Relaxed point defects in BaSr2Mg2Cu2As2P2 (P-3)

Each is one defect in a periodic cell, named by the atoms that it adds and removes. Nearby atoms may have rearranged, and its site needn't be the most stable one. Unless it was free, the lattice is the bulk crystal's, which may come from another functional.

Sr in place of one P atom (As18Ba9Cu18Mg18P17Sr19, charge -1), relaxed in r2SCAN:
99
Lattice="11.1059 6.412 0 0 12.824 0 0 0 16.2532" pbc="T T T"
Mg 1.202 2.157 0.905
Mg 4.961 4.299 0.905
Mg 1.236 6.406 0.923
Mg 8.634 6.383 0.906
Mg 4.905 8.583 0.935
Mg 1.278 10.7 0.929
Mg 8.665 10.701 0.922
Mg 4.933 12.791 0.941
Mg 8.608 14.97 0.915
As 2.498 4.293 1.72
As 6.149 6.466 1.737
As 9.841 8.517 1.746
As 2.448 12.868 1.748
As 9.869 12.863 1.749
As 6.139 14.934 1.744
As 9.922 17.083 1.729
As 2.448 8.527 1.781
As 6.218 10.681 1.762
Sr 3.624 2.243 3.662
Ba 7.423 4.32 3.739
Ba 0.006 4.266 3.83
Sr 11.06 6.397 3.759
Sr 0.015 8.538 3.799
Sr 7.413 8.54 3.818
Sr 7.496 12.792 3.794
Sr 3.711 6.42 3.85
Ba 3.719 10.673 3.878
Cu 2.068 12.731 5.88
P 8.734 14.952 5.931
P 1.276 2.099 5.97
Cu 2.501 4.18 6.001
P 4.915 4.173 5.965
P 1.236 6.393 5.965
Cu 6.229 6.423 5.967
P 8.639 6.391 5.961
P 5.007 8.445 5.956
Cu 2.407 8.498 5.972
Cu 9.868 8.497 5.964
Cu 6.279 10.497 5.965
P 1.146 10.587 5.969
P 8.693 10.569 5.955
Cu 9.932 12.822 5.983
Cu 6.492 15.339 5.972
Cu 9.885 17.054 5.962
Sr 4.816 13.195 6.47
Ba 3.704 6.399 8.121
Sr 7.407 8.564 8.142
Sr 11.083 10.676 8.106
Ba 7.539 12.771 8.149
Sr 11.096 14.93 8.15
Sr 7.437 4.304 8.179
Sr 3.662 10.531 8.167
Ba 11.085 19.218 8.167
Sr 3.547 2.392 8.412
Cu 4.882 12.795 9.925
P 6.187 14.997 10.249
Cu 1.155 2.165 10.308
Cu 5.039 4.314 10.318
Cu 1.21 6.399 10.292
P 6.19 6.402 10.294
Cu 8.626 6.405 10.292
P 2.477 8.561 10.291
Cu 4.933 8.559 10.288
P 9.873 8.586 10.283
Cu 1.25 10.686 10.286
P 6.134 10.68 10.292
Cu 8.663 10.673 10.272
P 2.452 12.794 10.294
P 9.895 12.795 10.305
Cu 8.604 15.006 10.279
P 9.835 17.095 10.289
P 2.396 4.324 10.359
Sr 7.356 12.815 12.346
Sr 3.693 6.42 12.403
Ba 7.397 8.554 12.415
Sr 3.717 10.72 12.372
Sr 11.088 10.696 12.424
Ba 3.715 14.925 12.379
Ba 11.098 14.961 12.405
Sr 7.415 17.095 12.421
Sr 11.101 19.231 12.402
As 4.96 4.307 14.444
As 1.19 2.146 14.452
As 1.247 6.382 14.465
As 8.653 6.367 14.457
As 4.886 8.568 14.462
As 1.267 10.718 14.458
As 8.658 10.724 14.463
As 4.949 12.78 14.47
As 8.587 14.962 14.454
Mg 2.488 4.262 15.267
Mg 6.162 6.45 15.279
Mg 2.444 8.544 15.295
Mg 9.843 8.538 15.281
Mg 6.192 10.673 15.298
Mg 2.469 12.854 15.288
Mg 9.869 12.854 15.283
Mg 6.136 14.945 15.285
Mg 9.903 17.074 15.28

Sr in place of one P atom (As18Ba9Cu18Mg18P17Sr19, charge +2, atomic moments summing to 0.3 μB), relaxed in r2SCAN:
99
Lattice="11.1059 6.412 0 0 12.824 0 0 0 16.2532" pbc="T T T"
Mg 1.213 2.161 0.904
Mg 4.968 4.294 0.897
Mg 1.24 6.39 0.899
Mg 8.635 6.388 0.886
Mg 4.913 8.57 0.899
Mg 1.259 10.712 0.905
Mg 8.672 10.71 0.9
Mg 4.937 12.797 0.939
Mg 8.613 14.987 0.899
As 2.511 4.288 1.74
As 6.148 6.458 1.733
As 9.85 8.529 1.734
As 9.882 12.876 1.736
As 9.917 17.094 1.736
As 2.438 8.517 1.75
As 6.221 10.681 1.765
As 2.452 12.873 1.78
As 6.146 14.937 1.759
Sr 3.66 2.242 3.69
Sr 11.039 6.419 3.719
Sr 7.435 8.499 3.69
Ba 3.649 10.589 3.711
Sr 7.534 12.834 3.679
Ba 0.011 4.281 3.796
Ba 7.422 4.314 3.751
Sr 3.701 6.411 3.798
Sr -0.001 8.552 3.775
Cu 2.003 12.801 5.936
P 1.255 2.143 5.973
Cu 2.499 4.255 5.964
P 4.937 4.268 5.97
P 1.22 6.433 5.973
P 8.615 6.439 5.959
Cu 6.202 6.472 5.967
Cu 2.409 8.531 5.97
P 4.935 8.523 5.986
Cu 9.808 8.53 5.964
Cu 6.447 10.211 5.956
P 1.193 10.63 5.979
P 8.666 10.662 5.965
Cu 9.913 12.885 5.96
P 8.696 14.991 5.968
Cu 6.36 15.257 5.961
Cu 9.885 17.102 5.964
Sr 4.908 12.709 6.355
Sr 0.006 4.277 8.124
Sr 7.422 4.321 8.156
Ba 3.695 6.397 8.153
Ba 11.042 6.417 8.2
Sr 11.096 14.953 8.175
Sr 3.593 2.344 8.316
Sr 7.432 8.497 8.251
Sr 3.543 10.446 8.344
Ba 7.617 12.835 8.257
Cu 4.898 12.79 10.028
P 6.128 10.683 10.216
P 2.472 12.799 10.243
P 6.185 15.004 10.215
Cu 1.177 2.178 10.304
P 2.409 4.303 10.304
Cu 5.014 4.304 10.304
Cu 1.22 6.39 10.312
P 6.186 6.392 10.301
Cu 8.617 6.381 10.332
P 2.456 8.533 10.333
Cu 4.936 8.532 10.322
P 9.888 8.589 10.293
Cu 1.204 10.7 10.327
Cu 8.708 10.664 10.301
P 9.922 12.794 10.307
Cu 8.611 15.053 10.304
P 9.835 17.108 10.298
Sr -0.001 0.013 12.435
Sr 7.402 4.282 12.45
Sr 3.697 6.406 12.436
Ba 7.401 8.57 12.431
Sr 3.709 10.713 12.416
Sr 7.374 12.828 12.392
Ba 3.717 14.937 12.398
Ba 11.091 14.966 12.443
Sr 0.005 4.282 12.455
As 4.963 4.301 14.447
As 8.652 6.379 14.447
As 1.201 2.145 14.456
As 1.252 6.377 14.462
As 4.889 8.568 14.451
As 1.266 10.73 14.455
As 8.661 10.732 14.452
As 4.951 12.782 14.468
As 8.582 14.969 14.453
Mg 2.497 4.26 15.27
Mg 6.165 6.446 15.267
Mg 2.442 8.547 15.273
Mg 9.849 8.546 15.27
Mg 6.194 10.677 15.287
Mg 2.478 12.859 15.289
Mg 9.873 12.863 15.271
Mg 6.136 14.942 15.286
Mg 9.896 17.085 15.272

Sr in place of one As atom (As17Ba9Cu18Mg18P18Sr19, charge +1), loosely relaxed in r2SCAN:
99
Lattice="11.1059 6.412 0 0 12.824 0 0 0 16.2532" pbc="T T T"
Mg 0.081 4.113 0.088
Mg 1.495 10.813 0.881
Mg 4.738 12.665 0.859
Mg 5.003 4.241 0.972
Mg 8.655 6.33 0.973
Mg 1.334 6.516 1.029
Mg 4.938 8.505 0.967
Mg 8.477 10.69 1.03
Mg 8.619 14.972 0.965
Sr 1.581 1.469 1.276
As 2.483 4.272 1.749
As 9.828 8.558 1.741
As 9.9 12.782 1.742
As 6.187 6.398 1.799
As 2.494 8.59 1.8
As 6.104 10.664 1.806
As 6.061 14.812 1.776
As 10.067 17.117 1.779
Ba 0.002 4.256 3.916
Sr 3.73 6.426 3.898
Sr 0.037 8.529 3.869
Sr 7.369 8.539 3.874
Ba 3.662 10.735 3.89
Sr 7.377 12.78 3.894
Ba 7.432 17.06 3.866
Sr 3.82 15.015 4.065
Sr 10.988 19.144 4.119
Cu 2.481 12.891 5.882
P 1.256 2.143 6.032
P 4.949 4.247 6.017
Cu 2.483 4.26 6.029
P 1.226 6.418 5.99
Cu 6.185 6.425 6.004
P 8.59 6.422 6.028
Cu 2.444 8.524 6.001
P 4.957 8.539 5.99
Cu 9.811 8.549 6.03
P 1.201 10.596 6.049
Cu 6.185 10.639 6.002
P 8.616 10.634 5.982
P 4.947 12.829 6.045
Cu 9.891 12.822 5.99
Cu 6.198 14.928 6.037
P 8.681 14.911 5.994
Cu 9.906 16.951 6.039
Sr 0.014 4.246 8.141
Ba 3.727 6.391 8.147
Sr 3.698 10.686 8.112
Ba 0.037 12.793 8.145
Sr 7.426 17.08 8.134
Sr 0.028 8.498 8.179
Sr 7.405 8.519 8.165
Ba 7.433 12.78 8.153
Sr 3.711 14.91 8.166
Cu 1.242 2.131 10.286
P 2.47 4.246 10.291
Cu 5.006 4.241 10.283
Cu 1.258 6.338 10.289
Cu 8.648 6.344 10.289
P 6.217 6.352 10.296
P 2.513 8.528 10.298
Cu 4.948 8.541 10.281
P 9.914 8.537 10.307
Cu 1.294 10.639 10.291
P 6.179 10.643 10.275
Cu 8.7 10.636 10.285
P 9.926 12.74 10.294
P 2.515 12.758 10.294
Cu 4.955 12.75 10.288
P 6.224 14.956 10.271
Cu 8.646 14.963 10.277
P 9.873 17.054 10.28
Sr 0.041 4.206 12.384
Sr 3.752 6.36 12.393
Ba 0.014 8.471 12.399
Ba 7.431 8.505 12.417
Sr 3.752 10.609 12.358
Sr 0.021 12.765 12.358
Sr 7.469 12.788 12.355
Ba 3.748 14.93 12.374
Sr 7.442 17.05 12.391
As 5.067 12.693 14.347
As 1.296 10.621 14.375
As 1.212 2.111 14.501
As 5.07 4.244 14.468
As 8.656 6.249 14.463
As 4.921 8.488 14.487
As 8.601 14.974 14.493
As 1.239 6.242 14.582
As 8.783 10.645 14.586
Mg 2.599 12.702 14.979
Mg 2.7 4.181 15.271
Mg 6.203 6.391 15.327
Mg 9.809 8.314 15.266
Mg 2.479 8.491 15.307
Mg 6.21 10.598 15.306
Mg 9.821 12.923 15.299
Mg 6.152 14.847 15.318
Mg 9.984 17.034 15.325

Sr in place of one As atom (As17Ba9Cu18Mg18P18Sr19, charge +3), relaxed in r2SCAN:
99
Lattice="11.1059 6.412 0 0 12.824 0 0 0 16.2532" pbc="T T T"
Mg 0.076 4.135 0.069
Mg 1.433 10.743 0.892
Mg 4.837 12.673 0.884
Mg 5.002 4.256 0.962
Mg 8.649 6.335 0.961
Mg 1.326 6.525 1.031
Mg 4.94 8.497 0.957
Mg 8.487 10.681 1.035
Mg 8.618 14.97 0.96
Sr 1.584 1.493 1.248
As 2.473 4.275 1.747
As 9.854 8.553 1.744
As 9.897 12.784 1.738
As 6.187 6.401 1.805
As 2.503 8.582 1.818
As 6.119 10.646 1.822
As 6.067 14.836 1.794
As 10.043 17.117 1.794
Sr 3.73 6.425 3.896
Sr 0.036 8.522 3.871
Sr 7.374 8.53 3.864
Ba 3.694 10.695 3.915
Ba 11.104 10.676 3.912
Sr 7.396 12.779 3.895
Ba 7.436 17.062 3.868
Sr 3.864 2.241 4.092
Sr 10.931 6.314 4.131
P 1.287 2.089 5.921
P 4.957 4.248 6.022
Cu 2.487 4.262 6.018
P 1.232 6.409 5.993
Cu 6.185 6.424 6.006
P 8.586 6.414 6.026
Cu 2.443 8.52 6.006
P 4.962 8.534 5.985
Cu 9.772 8.537 6.017
P 1.219 10.618 6.01
Cu 6.194 10.626 6.004
P 8.617 10.627 5.99
P 4.936 12.831 6
Cu 9.896 12.82 6.002
Cu 2.496 12.852 5.969
Cu 6.219 14.93 6.037
P 8.689 14.907 5.994
Cu 9.909 16.951 6.041
Sr 0.012 4.24 8.126
Sr 3.716 10.657 8.139
Sr 7.431 17.074 8.143
Ba 3.724 6.394 8.153
Sr 0.028 8.497 8.18
Sr 7.402 8.521 8.177
Ba 0.016 12.793 8.158
Ba 7.429 12.778 8.153
Sr 3.734 14.931 8.185
Cu 1.241 2.134 10.281
P 2.459 4.245 10.273
Cu 5.009 4.247 10.28
Cu 1.249 6.337 10.284
Cu 8.638 6.346 10.284
P 6.213 6.356 10.292
P 2.508 8.534 10.293
Cu 4.949 8.536 10.284
P 9.913 8.547 10.285
Cu 1.295 10.642 10.287
Cu 8.703 10.643 10.284
P 6.172 10.651 10.282
P 9.919 12.747 10.288
P 2.51 12.762 10.292
Cu 4.948 12.75 10.285
P 6.22 14.956 10.271
Cu 8.645 14.96 10.276
P 9.87 17.056 10.274
Sr 0.003 12.767 12.344
Sr 0.035 4.217 12.377
Sr 3.746 6.364 12.384
Ba 0.014 8.476 12.398
Ba 7.434 8.507 12.412
Sr 3.753 10.599 12.354
Sr 7.458 12.79 12.358
Ba 3.746 14.931 12.372
Sr 7.44 17.052 12.384
As 1.284 10.622 14.415
As 5.054 12.705 14.41
As 1.218 2.125 14.531
As 5.067 4.253 14.457
As 8.656 6.254 14.452
As 4.921 8.49 14.477
As 8.592 14.976 14.486
As 1.227 6.247 14.584
As 8.787 10.641 14.59
Mg 2.586 12.69 14.959
Mg 2.704 4.213 15.266
Mg 6.204 6.396 15.318
Mg 9.804 8.313 15.266
Mg 2.488 8.48 15.31
Mg 6.216 10.582 15.314
Mg 9.81 12.932 15.293
Mg 6.155 14.879 15.317
Mg 9.955 17.037 15.321

Sr in place of one As atom (As17Ba9Cu18Mg18P18Sr19, charge +2, atomic moments summing to 0.3 μB), loosely relaxed in r2SCAN:
99
Lattice="11.1059 6.412 0 0 12.824 0 0 0 16.2532" pbc="T T T"
Mg 0.086 4.113 0.087
Mg 4.768 12.652 0.848
Mg 1.484 10.786 0.857
Mg 4.999 4.245 0.967
Mg 8.656 6.333 0.968
Mg 1.327 6.526 1.029
Mg 4.938 8.504 0.963
Mg 8.484 10.683 1.034
Mg 8.615 14.976 0.961
Sr 1.607 1.463 1.28
As 2.468 4.279 1.747
As 9.849 8.56 1.744
As 9.896 12.786 1.745
As 6.186 6.399 1.805
As 2.496 8.59 1.809
As 6.114 10.658 1.813
As 6.05 14.816 1.786
As 10.067 17.123 1.783
Ba 0.004 4.256 3.919
Sr 3.726 6.43 3.899
Sr 0.037 8.534 3.873
Sr 7.371 8.537 3.87
Ba 3.659 10.758 3.886
Sr 7.385 12.78 3.897
Ba 7.434 17.058 3.865
Sr 3.814 15.02 4.102
Sr 10.993 19.157 4.134
P 1.265 2.136 6.041
P 4.951 4.247 6.017
Cu 2.483 4.266 6.029
P 1.23 6.42 5.989
Cu 6.184 6.424 6.002
P 8.59 6.417 6.029
Cu 2.446 8.532 6.003
P 4.957 8.542 5.984
Cu 9.798 8.541 6.03
P 1.209 10.608 6.039
Cu 6.183 10.633 6.002
P 8.614 10.628 5.985
P 4.946 12.83 6.038
Cu 9.895 12.825 5.995
Cu 2.485 12.87 5.97
Cu 6.206 14.932 6.038
P 8.685 14.912 5.99
Cu 9.896 16.971 6.041
Sr 0.013 4.243 8.135
Ba 3.725 6.393 8.147
Sr 3.71 10.67 8.125
Sr 7.425 17.076 8.136
Sr 0.028 8.5 8.175
Sr 7.402 8.521 8.167
Ba 0.022 12.792 8.16
Ba 7.432 12.779 8.151
Sr 3.721 14.925 8.179
Cu 1.24 2.133 10.283
P 2.464 4.248 10.284
Cu 5.005 4.244 10.28
Cu 1.254 6.337 10.285
Cu 8.641 6.346 10.286
P 6.213 6.355 10.29
P 2.509 8.53 10.29
Cu 4.947 8.538 10.28
P 9.91 8.541 10.296
Cu 1.294 10.638 10.287
P 6.175 10.645 10.271
Cu 8.7 10.638 10.282
Cu 4.952 12.75 10.283
P 9.924 12.74 10.281
P 2.512 12.759 10.291
P 6.221 14.958 10.269
Cu 8.643 14.962 10.272
P 9.867 17.055 10.274
Sr 0.015 12.763 12.348
Sr 7.468 12.786 12.35
Sr 0.04 4.207 12.381
Sr 3.747 6.361 12.386
Ba 0.007 8.465 12.391
Ba 7.431 8.507 12.414
Sr 3.753 10.602 12.353
Ba 3.744 14.929 12.372
Sr 7.441 17.048 12.387
As 5.07 12.694 14.349
As 1.289 10.61 14.36
As 1.222 2.113 14.523
As 5.066 4.243 14.46
As 8.66 6.253 14.455
As 4.922 8.486 14.482
As 8.598 14.972 14.489
As 1.23 6.24 14.583
As 8.792 10.638 14.589
Mg 2.603 12.673 14.998
Mg 2.701 4.196 15.266
Mg 6.205 6.39 15.323
Mg 9.815 8.311 15.267
Mg 2.48 8.485 15.301
Mg 6.217 10.591 15.305
Mg 9.816 12.924 15.299
Mg 6.153 14.854 15.312
Mg 9.978 17.034 15.316

Sr in place of one Cu atom (As18Ba9Cu17Mg18P18Sr19, charge +1), loosely relaxed in r2SCAN:
99
Lattice="11.1059 6.412 0 0 12.824 0 0 0 16.2532" pbc="T T T"
Mg 4.956 4.285 0.924
Mg 1.236 6.383 0.924
Mg 8.625 6.383 0.929
Mg 4.907 8.564 0.927
Mg 1.258 10.707 0.947
Mg 8.656 10.7 0.924
Mg 8.607 14.983 0.92
Mg 1.202 2.156 0.953
Mg 4.924 12.793 0.95
As 9.856 12.867 1.735
As 2.509 4.271 1.766
As 6.143 6.449 1.758
As 2.438 8.521 1.763
As 9.832 8.517 1.768
As 6.204 10.677 1.761
As 2.442 12.87 1.81
As 6.139 14.929 1.751
As 9.908 17.094 1.758
Sr 3.727 2.174 3.8
Sr 3.691 6.418 3.825
Sr 11.041 6.41 3.803
Sr 7.391 8.553 3.805
Ba 3.713 10.663 3.82
Ba 11.086 10.707 3.797
Sr 7.453 12.826 3.782
Sr 11.071 14.926 3.783
Ba 7.402 17.082 3.802
P 5.173 12.866 5.803
P 8.591 6.442 5.942
P 1.069 10.475 5.917
P 1.163 2.308 6.006
Cu 2.456 4.323 5.964
P 4.923 4.264 5.972
P 1.217 6.433 5.977
Cu 6.172 6.436 5.962
Cu 2.411 8.506 5.965
P 4.97 8.543 5.99
Cu 9.801 8.589 5.96
Cu 6.225 10.656 5.953
P 8.618 10.656 5.978
Cu 9.879 12.858 5.967
Cu 6.209 14.987 5.955
P 8.649 14.964 5.989
Cu 9.819 17.027 5.955
Sr 2.525 12.755 6.723
Ba 3.692 6.407 8.124
Sr 7.422 8.561 8.123
Sr 11.079 10.729 8.097
Ba 7.414 12.83 8.118
Sr 11.082 14.941 8.132
Sr 7.406 17.091 8.091
Ba 10.829 6.419 8.204
Sr 3.837 2.437 8.275
Sr 3.876 10.362 8.3
P 2.513 12.808 9.971
Cu 1.21 2.187 10.191
Cu 1.28 10.696 10.203
Cu 4.912 12.793 10.19
P 2.427 4.306 10.301
Cu 5.03 4.325 10.342
Cu 1.213 6.392 10.294
P 6.194 6.392 10.295
Cu 8.567 6.371 10.329
P 2.487 8.559 10.316
P 9.89 8.607 10.295
P 6.173 10.686 10.289
Cu 8.678 10.701 10.292
P 9.888 12.813 10.281
P 6.205 15.008 10.297
Cu 8.623 14.991 10.29
P 9.832 17.099 10.296
Cu 4.982 8.49 10.352
Sr 0.002 4.281 12.433
Sr 3.687 6.4 12.444
Sr 11.095 6.415 12.414
Sr 3.712 10.681 12.433
Sr 7.403 12.825 12.415
Ba 3.672 14.933 12.403
Ba 11.1 14.98 12.426
Ba 7.421 8.565 12.452
Sr 7.417 17.088 12.462
As 4.952 4.294 14.447
As 1.185 2.136 14.466
As 1.25 6.373 14.464
As 8.656 6.369 14.463
As 4.886 8.556 14.455
As 1.266 10.734 14.459
As 8.664 10.724 14.465
As 4.939 12.78 14.46
As 8.591 14.966 14.462
Mg 2.485 4.251 15.297
Mg 6.163 6.435 15.29
Mg 2.435 8.542 15.297
Mg 9.842 8.538 15.304
Mg 6.189 10.671 15.297
Mg 2.466 12.86 15.314
Mg 9.875 12.856 15.289
Mg 6.136 14.94 15.293
Mg 9.899 17.081 15.297

Mg in place of one P atom (As18Ba9Cu18Mg19P17Sr18, charge +1, atomic moments summing to 0.7 μB), loosely relaxed in r2SCAN:
99
Lattice="11.1059 6.412 0 0 12.824 0 0 0 16.2532" pbc="T T T"
Mg 1.205 2.155 0.928
Mg 4.964 4.293 0.926
Mg 1.233 6.385 0.921
Mg 8.634 6.386 0.922
Mg 4.912 8.569 0.927
Mg 1.259 10.706 0.928
Mg 8.668 10.698 0.923
Mg 8.61 14.983 0.928
Mg 4.934 12.797 0.964
As 2.506 4.281 1.761
As 6.148 6.459 1.77
As 2.438 8.516 1.773
As 9.845 8.519 1.771
As 6.219 10.675 1.774
As 2.445 12.865 1.778
As 9.867 12.867 1.761
As 6.145 14.938 1.778
As 9.918 17.094 1.77
Sr 3.658 2.183 3.746
Ba 0.004 4.266 3.83
Ba 7.415 4.292 3.777
Sr 3.694 6.413 3.828
Sr 11.089 6.423 3.793
Sr 7.414 8.54 3.784
Ba 3.704 10.663 3.793
Sr 7.467 12.807 3.757
Sr 11.101 14.954 3.802
P 1.239 2.14 5.994
P 4.905 4.226 5.99
Cu 2.481 4.25 5.98
P 1.213 6.434 5.989
P 8.617 6.423 5.99
Cu 6.209 6.47 5.986
Cu 2.416 8.535 5.983
P 4.952 8.507 5.995
Cu 9.836 8.539 5.984
Cu 6.308 10.446 5.985
P 1.192 10.629 5.988
P 8.644 10.632 5.987
Cu 2.213 12.832 5.973
Mg 4.901 12.832 6.019
Cu 9.899 12.863 5.977
P 8.676 14.954 5.994
Cu 6.325 15.214 5.985
Cu 9.884 17.099 5.981
Sr 11.097 10.679 8.13
Sr 7.413 4.305 8.185
Ba 3.695 6.401 8.162
Ba 11.089 6.418 8.185
Sr 7.417 8.538 8.208
Sr 3.658 10.608 8.224
Ba 7.463 12.799 8.193
Sr 11.101 14.953 8.192
Sr 3.63 2.197 8.259
Cu 4.908 12.792 10.236
Cu 1.19 2.171 10.317
P 2.42 4.287 10.294
Cu 4.989 4.285 10.3
Cu 1.214 6.38 10.303
P 6.185 6.392 10.296
Cu 8.623 6.39 10.314
P 2.477 8.569 10.298
Cu 4.928 8.565 10.307
P 9.885 8.586 10.3
Cu 1.245 10.69 10.308
P 6.136 10.686 10.292
Cu 8.683 10.678 10.305
P 2.465 12.795 10.318
P 9.899 12.798 10.297
P 6.187 14.998 10.277
Cu 8.61 15.007 10.298
P 9.834 17.103 10.29
Sr 3.7 6.409 12.425
Ba 7.397 8.568 12.436
Sr 3.709 10.702 12.438
Sr 11.105 10.689 12.448
Sr 0.003 12.824 12.434
Sr 7.383 12.822 12.416
Ba 3.707 14.955 12.427
Ba 11.092 14.975 12.432
Sr 7.402 17.095 12.445
As 1.191 2.144 14.472
As 4.962 4.309 14.467
As 1.25 6.376 14.466
As 8.652 6.372 14.471
As 4.887 8.56 14.47
As 1.26 10.724 14.471
As 8.663 10.725 14.469
As 4.951 12.785 14.488
As 8.587 14.968 14.47
Mg 2.492 4.259 15.291
Mg 6.166 6.445 15.297
Mg 2.439 8.542 15.294
Mg 9.844 8.539 15.297
Mg 6.193 10.674 15.305
Mg 2.473 12.856 15.308
Mg 9.872 12.858 15.291
Mg 6.138 14.948 15.308
Mg 9.895 17.08 15.298

Mg in place of one P atom (As18Ba9Cu18Mg19P17Sr18, charge +3), relaxed in r2SCAN:
99
Lattice="11.1059 6.412 0 0 12.824 0 0 0 16.2532" pbc="T T T"
Mg 1.206 2.158 0.912
Mg 4.967 4.293 0.909
Mg 1.236 6.385 0.896
Mg 8.635 6.386 0.895
Mg 4.918 8.568 0.906
Mg 1.255 10.71 0.909
Mg 8.673 10.701 0.907
Mg 4.936 12.798 0.949
Mg 8.616 14.984 0.912
As 2.506 4.289 1.746
As 9.881 12.868 1.745
As 6.149 6.457 1.753
As 2.438 8.513 1.754
As 9.846 8.521 1.753
As 6.22 10.687 1.793
As 2.454 12.87 1.804
As 6.145 14.929 1.796
As 9.919 17.095 1.754
Sr 3.634 2.256 3.689
Sr 11.057 6.424 3.732
Sr 7.427 8.516 3.712
Ba 3.664 10.586 3.731
Sr 7.554 12.82 3.694
Ba 0.009 4.269 3.795
Ba 7.426 4.305 3.754
Sr 3.691 6.41 3.785
Sr 11.101 14.948 3.764
P 1.289 2.136 5.975
P 4.914 4.23 5.979
Cu 2.491 4.268 5.97
P 1.217 6.427 5.978
P 8.62 6.427 5.981
Cu 6.225 6.488 5.978
Cu 2.415 8.527 5.976
P 4.923 8.521 5.996
Cu 9.807 8.524 5.97
Cu 6.355 10.33 5.984
P 1.208 10.619 5.986
P 8.637 10.663 5.963
Cu 2.128 12.799 5.975
Mg 4.913 12.853 6.02
Cu 9.914 12.876 5.969
P 8.684 14.956 5.976
Cu 6.328 15.206 5.971
Cu 9.883 17.109 5.972
Sr -0.001 4.272 8.142
Sr 7.418 4.312 8.196
Ba 3.692 6.394 8.174
Ba 11.058 6.417 8.216
Ba 7.522 12.809 8.223
Sr 11.104 14.946 8.203
Sr 3.615 2.272 8.292
Sr 7.429 8.51 8.26
Sr 3.611 10.528 8.267
P 6.127 10.693 10.229
P 2.494 12.8 10.24
Cu 4.913 12.795 10.202
P 6.18 14.992 10.233
Cu 1.188 2.178 10.311
P 2.415 4.291 10.295
Cu 4.993 4.291 10.306
Cu 1.218 6.383 10.31
P 6.186 6.39 10.299
Cu 8.617 6.38 10.338
P 2.472 8.561 10.309
Cu 4.929 8.552 10.314
P 9.889 8.591 10.302
Cu 1.236 10.69 10.312
Cu 8.693 10.676 10.306
P 9.906 12.798 10.291
Cu 8.615 15.015 10.302
P 9.837 17.099 10.292
Sr -0.001 0.007 12.446
Sr 3.703 6.407 12.444
Sr 3.708 10.699 12.448
Sr 7.392 12.826 12.431
Ba 3.707 14.957 12.437
Sr 0.002 4.277 12.465
Sr 7.401 4.273 12.461
Ba 7.398 8.574 12.451
Ba 11.091 14.973 12.456
As 1.195 2.142 14.469
As 4.964 4.303 14.465
As 1.253 6.376 14.462
As 8.652 6.375 14.455
As 4.891 8.566 14.467
As 1.266 10.731 14.467
As 8.661 10.728 14.466
As 4.951 12.784 14.484
As 8.584 14.968 14.469
Mg 2.495 4.258 15.276
Mg 6.168 6.444 15.278
Mg 2.442 8.545 15.276
Mg 9.845 8.54 15.28
Mg 6.194 10.678 15.295
Mg 2.479 12.859 15.297
Mg 9.874 12.86 15.277
Mg 6.137 14.944 15.297
Mg 9.895 17.083 15.281

Mg in place of one P atom (As18Ba9Cu18Mg19P17Sr18, charge -1, atomic moments summing to 0.7 μB), relaxed in r2SCAN:
99
Lattice="11.1059 6.412 0 0 12.824 0 0 0 16.2532" pbc="T T T"
Mg 1.208 2.154 0.947
Mg 4.962 4.29 0.946
Mg 1.237 6.389 0.946
Mg 8.635 6.384 0.947
Mg 8.664 10.701 0.946
Mg 8.608 14.979 0.946
Mg 4.907 8.574 0.955
Mg 1.267 10.705 0.957
Mg 4.932 12.793 0.972
As 2.506 4.276 1.768
As 6.152 6.458 1.772
As 2.439 8.521 1.785
As 9.843 8.517 1.777
As 6.215 10.675 1.775
As 2.448 12.866 1.778
As 9.868 12.868 1.766
As 6.141 14.934 1.774
As 9.917 17.092 1.774
Sr 3.658 2.188 3.83
Ba 7.408 4.288 3.82
Sr 7.405 8.549 3.846
Sr 0.003 8.555 3.832
Ba 11.099 10.682 3.842
Sr 7.476 12.802 3.834
Sr 0.001 0.002 3.855
Sr 3.708 6.423 3.856
Ba 3.697 10.665 3.889
P 1.199 2.157 5.994
Cu 2.47 4.259 5.978
P 4.913 4.272 5.968
P 1.211 6.429 5.986
Cu 6.185 6.434 5.976
P 8.618 6.418 5.991
Cu 2.405 8.518 5.981
P 4.975 8.476 5.981
Cu 9.855 8.548 5.985
P 1.161 10.617 5.989
Cu 6.26 10.558 5.972
P 8.665 10.6 5.991
Mg 4.922 12.842 6.045
Cu 2.325 12.863 5.977
Cu 9.906 12.856 5.976
P 8.689 14.97 5.982
Cu 6.279 15.159 6.02
Cu 9.886 17.069 5.979
Sr 7.409 4.285 8.144
Ba 3.698 6.409 8.137
Sr 7.404 8.553 8.139
Sr 3.662 10.62 8.125
Sr 11.087 10.676 8.108
Ba 0.007 12.824 8.135
Ba 7.451 12.8 8.123
Sr 3.648 2.197 8.175
Sr 11.093 14.958 8.155
Cu 4.904 12.789 10.214
Cu 1.2 2.166 10.297
P 2.423 4.287 10.291
Cu 4.989 4.281 10.292
Cu 1.211 6.381 10.289
P 6.185 6.391 10.288
Cu 8.625 6.391 10.285
P 2.476 8.57 10.292
Cu 4.92 8.577 10.289
P 9.884 8.579 10.29
Cu 1.257 10.69 10.291
P 6.136 10.686 10.296
Cu 8.669 10.686 10.29
P 2.46 12.796 10.327
P 9.888 12.8 10.298
P 6.193 14.998 10.307
Cu 8.606 14.996 10.288
P 9.835 17.108 10.281
Sr 7.404 4.275 12.428
Sr 3.697 6.414 12.404
Sr 11.104 6.413 12.413
Ba 7.4 8.55 12.417
Sr 3.703 10.699 12.415
Sr 11.101 10.689 12.422
Sr 7.383 12.826 12.391
Ba 3.706 14.95 12.406
Ba 11.099 14.965 12.415
As 1.189 2.148 14.474
As 4.961 4.309 14.469
As 1.249 6.374 14.472
As 8.651 6.371 14.476
As 4.888 8.56 14.474
As 1.26 10.72 14.476
As 8.664 10.721 14.472
As 4.948 12.781 14.482
As 8.591 14.97 14.475
Mg 2.491 4.26 15.303
Mg 6.165 6.446 15.307
Mg 2.439 8.54 15.31
Mg 9.844 8.537 15.307
Mg 6.193 10.672 15.315
Mg 2.469 12.855 15.315
Mg 9.872 12.856 15.302
Mg 6.138 14.945 15.312
Mg 9.898 17.081 15.31
